Relaxed point defects in Sc3Sb2Te (Immm)

Each is one defect in a periodic cell, named by the atoms that it adds and removes. Nearby atoms may have rearranged, and its site needn't be the most stable one. Unless it was free, the lattice is the bulk crystal's, which may come from another functional.

One interstitial P atom (PSb24Sc36Te12), relaxed in r2SCAN+rVV10 with the lattice free:
73
Lattice="0 -11.767 -0.0177 -12.4732 5.8835 0.0088 0 5.8648 -12.5102" pbc="T T T"
Sc -8.329 -0.007 -12.512
Sc -8.297 5.877 -12.503
Sb -2.077 -5.737 -10.706
Sb -10.397 -0.004 -10.464
Sb -6.254 -0.017 -10.462
Sb -2.077 -0.017 -10.474
Sb -10.373 5.867 -10.453
Sb -6.23 5.879 -10.456
Sc -6.231 -2.943 -10.362
Sc -2.077 -2.918 -10.362
Sc -10.396 2.941 -10.353
Sc -6.285 2.934 -10.387
Sc -2.077 2.909 -10.444
Sc -10.341 8.817 -10.378
P -2.077 4.372 -8.467
Sc -0.026 -5.933 -8.449
Sc -4.164 -0.066 -8.446
Sc -8.332 -0.032 -8.435
Sc -12.462 5.818 -8.437
Sc -4.127 5.834 -8.431
Sc -8.295 5.852 -8.426
Sb -8.289 -2.966 -8.33
Sb -4.152 -2.977 -8.324
Sb -0.001 -2.977 -8.324
Sb -4.36 2.766 -8.338
Sb -8.337 2.918 -8.321
Sb -12.266 8.649 -8.33
Te -6.222 -5.876 -6.272
Sc -6.231 -2.93 -6.255
Te -10.404 0.007 -6.263
Te -6.251 -0.006 -6.264
Te -2.077 0.055 -6.267
Sc -2.077 3.021 -6.315
Te -10.376 5.878 -6.255
Sc -10.36 -2.941 -6.245
Sc -2.077 -2.86 -6.245
Sc -6.266 2.942 -6.236
Sc -10.396 2.954 -6.246
Te -2.077 -5.7 -5.988
Sb 0 -8.801 -4.22
Sb -8.303 -2.936 -4.196
Sb -4.162 -2.904 -4.185
Sb -8.324 2.948 -4.188
Sb -12.464 2.979 -4.176
Sb -4.153 2.966 -4.202
Sc -8.302 -5.878 -4.117
Sc -8.324 0.005 -4.108
Sc -4.17 0.024 -4.095
Sc -12.456 5.907 -4.086
Sc -4.186 -5.854 -4.034
Sc -12.44 0.029 -4.025
Sc -2.077 -8.781 -2.204
Sc -10.397 -2.926 -2.193
Sc -6.245 -2.926 -2.178
Sc -2.077 -2.888 -2.164
Sc -10.381 2.957 -2.169
Sc -6.23 2.958 -2.184
Sb -10.368 -5.869 -2.1
Sb -6.265 -5.868 -2.053
Sb -6.259 0.015 -2.091
Sb -2.077 0.045 -2.096
Sb -2.077 -5.841 -2.035
Sb -10.362 0.015 -2.044
Sc -12.432 -5.86 -0.065
Sc -4.194 0.023 -0.056
Te -4.163 -8.802 -0.035
Sc -4.176 -5.883 -0.01
Te -12.463 -2.919 -0.026
Te -8.338 -2.93 -0.028
Te -4.181 -2.931 -0.033
Sc -12.451 0.001 -0.002
Te -12.445 2.953 -0.024
Te -8.288 2.954 -0.019
